Relaxed surfaces of CdTe4Bi6 (R-3m)

Miller indices refer to the conventional cell with roughly a = 4.4 Å, c = 64.5 Å. A slab's termination, or an adsorbate's site, needn't be the most stable one. Unless it was free, the lattice is the bulk crystal's, which may come from another functional.

A (0001) slab (6 Bi, 1 Cd and 4 Te atoms), relaxed in r2SCAN+rVV10 with the first 5 atoms held:
11
Lattice="4.4335 0 0 -2.2167 3.8395 0 0 0 33.6373" pbc="T T F"
Cd 0 0 12.594
Te 2.217 1.28 14.239
Bi 0 2.56 16.266
Te 0 0 17.959
Bi 2.217 1.28 20.556
Te 0 0 7.247
Bi 2.217 1.28 8.911
Te 0 2.56 10.966
Bi 0 2.56 22.201
Bi 0 0 24.777
Bi 2.217 1.28 26.425
